Relaxed crystal structures

Cu2BeSiS4 (Pmn21), relaxed in r2SCAN:
{"group": "Pmn2_1", "cell": {"a": 7.021, "b": 6.337, "c": 5.97}, "sites": [["Cu", "4b", 0.2504, 0.3308, 0], ["Be", "2a", 0, 0.8467, -0.0142], ["Si", "2a", 0, 0.1579, 0.4873], ["S", "4b", 0.2516, 0.326, 0.3783], ["S", "2a", 0, 0.8501, 0.3433], ["S", "2a", 0, 0.1499, 0.8473]]}

Cu9Be5AuSi5S20 (I-4), relaxed in r2SCAN:
{"group": "I-4", "cell": {"a": 11.618, "c": 9.942}, "sites": [["Au", "2a", 0, 0, 0], ["Cu", "8g", 0.3987, 0.7994, -0.001], ["Cu", "2d", 0, 0.5, 0.75], ["Cu", "8g", 0.0996, 0.2029, 0.2544], ["Be", "2b", 0, 0, 0.5], ["Be", "8g", 0.4009, 0.8025, 0.5007], ["Si", "2c", 0, 0.5, 0.25], ["Si", "8g", 0.0996, 0.2018, 0.7481], ["S", "8g", 0.1385, 0.0554, 0.6232], ["S", "8g", 0.5398, 0.8546, 0.6243], ["S", "8g", 0.9408, 0.6539, 0.6209], ["S", "8g", 0.3294, 0.4497, 0.6324], ["S", "8g", 0.7377, 0.2564, 0.6219]]}

Cu4Be10AuGa5S20 (I-4), relaxed in r2SCAN:
{"group": "I-4", "cell": {"a": 11.429, "c": 10.135}, "sites": [["Au", "2a", 0, 0, 0], ["Cu", "8g", 0.3982, 0.7993, -0.0008], ["Be", "2d", 0, 0.5, 0.75], ["Be", "8g", 0.1011, 0.2018, 0.2529], ["Be", "2b", 0, 0, 0.5], ["Be", "8g", 0.4011, 0.8028, 0.4998], ["Ga", "2c", 0, 0.5, 0.25], ["Ga", "8g", 0.101, 0.2011, 0.7478], ["S", "8g", 0.1442, 0.0389, 0.6236], ["S", "8g", 0.5452, 0.8389, 0.6247], ["S", "8g", 0.9469, 0.6387, 0.6222], ["S", "8g", 0.3342, 0.4352, 0.6329], ["S", "8g", 0.7423, 0.2397, 0.6222]]}

Cu9Be4AuSi4B2S20 (I-4), relaxed in r2SCAN:
{"group": "I-4", "cell": {"a": 11.525, "c": 9.787}, "sites": [["Au", "2a", 0, 0, 0], ["Cu", "8g", 0.3965, 0.8007, -0.0061], ["Cu", "2d", 0, 0.5, 0.75], ["Cu", "8g", 0.0974, 0.2074, 0.2546], ["B", "2b", 0, 0, 0.5], ["Be", "8g", 0.4056, 0.8063, 0.5091], ["B", "2c", 0, 0.5, 0.25], ["Si", "8g", 0.0945, 0.2027, 0.7467], ["S", "8g", 0.1309, 0.0508, 0.6151], ["S", "8g", 0.5382, 0.8658, 0.6357], ["S", "8g", 0.9426, 0.6532, 0.6175], ["S", "8g", 0.3281, 0.4461, 0.6308], ["S", "8g", 0.7355, 0.2591, 0.6239]]}

AgCu8Be4AuSi4B2S20 (I-4), relaxed in r2SCAN:
{"group": "I-4", "cell": {"a": 11.617, "c": 9.774}, "sites": [["Au", "2a", 0, 0, 0], ["Cu", "8g", 0.3934, 0.8003, -0.0081], ["Ag", "2d", 0, 0.5, 0.75], ["Cu", "8g", 0.1, 0.2084, 0.2527], ["B", "2b", 0, 0, 0.5], ["Be", "8g", 0.4044, 0.8044, 0.5113], ["B", "2c", 0, 0.5, 0.25], ["Si", "8g", 0.0941, 0.1989, 0.7452], ["S", "8g", 0.1308, 0.0473, 0.6166], ["S", "8g", 0.5375, 0.866, 0.6355], ["S", "8g", 0.9393, 0.665, 0.6068], ["S", "8g", 0.3278, 0.4463, 0.6307], ["S", "8g", 0.7351, 0.2612, 0.6257]]}

Cu5Be2Si2BS10 (I-4), relaxed in r2SCAN:
{"group": "I-4", "cell": {"a": 11.457, "c": 9.775}, "sites": [["Cu", "2a", 0, 0, 0], ["Cu", "8g", 0.3977, 0.8013, -0.0051], ["Cu", "2d", 0, 0.5, 0.75], ["Cu", "8g", 0.0977, 0.2045, 0.2501], ["B", "2b", 0, 0, 0.5], ["Be", "8g", 0.405, 0.8037, 0.5084], ["B", "2c", 0, 0.5, 0.25], ["Si", "8g", 0.095, 0.201, 0.7485], ["S", "8g", 0.1317, 0.0501, 0.615], ["S", "8g", 0.5377, 0.8655, 0.6347], ["S", "8g", 0.9409, 0.6537, 0.6197], ["S", "8g", 0.3382, 0.4511, 0.6217], ["S", "8g", 0.7371, 0.257, 0.6254]]}

Cu9Be4AuSi4B2S20 (P1), relaxed in r2SCAN:
{"group": "P1", "cell": {"a": 11.548, "b": 11.544, "c": 9.49, "alpha": 52.76, "beta": 52.74, "gamma": 90.23}, "sites": [["Au", "1a", 0.2674, 0.763, 0.4606], ["Cu", "1a", 0.0053, 0.0111, -0.0152], ["Cu", "1a", 0.3915, 0.7909, 0.0131], ["Cu", "1a", 0.6039, 0.2041, 0], ["Cu", "1a", 0.7868, 0.5973, 0.0112], ["Cu", "1a", 0.2157, 0.4014, -0.0209], ["Cu", "1a", 0.8474, 0.9474, 0.5045], ["Cu", "1a", 0.6349, 0.5412, 0.516], ["Cu", "1a", 0.4579, 0.1606, 0.4821], ["Cu", "1a", 0.052, 0.3503, 0.5019], ["B", "1a", 0.4956, 0.4986, 0.0114], ["B", "1a", 0.3486, 0.4496, 0.4917], ["Be", "1a", 0.9125, 0.3007, -0.0121], ["Be", "1a", 0.0955, 0.6991, 0.0046], ["Be", "1a", 0.3032, 0.1117, -0.0237], ["Be", "1a", 0.6946, 0.8915, 0.0087], ["Si", "1a", 0.7505, 0.2485, 0.5], ["Si", "1a", 0.1572, 0.0574, 0.4907], ["Si", "1a", 0.9417, 0.6507, 0.5088], ["Si", "1a", 0.55, 0.8432, 0.505], ["S", "1a", 0.5039, 0.4333, 0.2474], ["S", "1a", 0.2524, 0.339, 0.227], ["S", "1a", 0.6588, 0.4833, 0.7753], ["S", "1a", 0.5652, 0.7469, 0.7725], ["S", "1a", 0.9223, 0.2326, 0.2424], ["S", "1a", 0.8325, 0.5204, 0.2517], ["S", "1a", 0.4783, 0.0804, 0.7507], ["S", "1a", 0.7682, 0.1601, 0.7569], ["S", "1a", 0.3253, 0.056, 0.2152], ["S", "1a", 0.4451, 0.7, 0.2435], ["S", "1a", 0.2764, 0.6776, 0.7696], ["S", "1a", 0.9477, 0.55, 0.7774], ["S", "1a", 0.7187, 0.8297, 0.2455], ["S", "1a", 0.0356, 0.9246, 0.244], ["S", "1a", 0.1, 0.2992, 0.7276], ["S", "1a", 0.1733, 0.9654, 0.7479], ["S", "1a", 0.1041, 0.628, 0.2587], ["S", "1a", 0.6438, 0.1179, 0.2485], ["S", "1a", 0.8845, 0.8903, 0.7459], ["S", "1a", 0.3695, 0.3687, 0.7197]]}
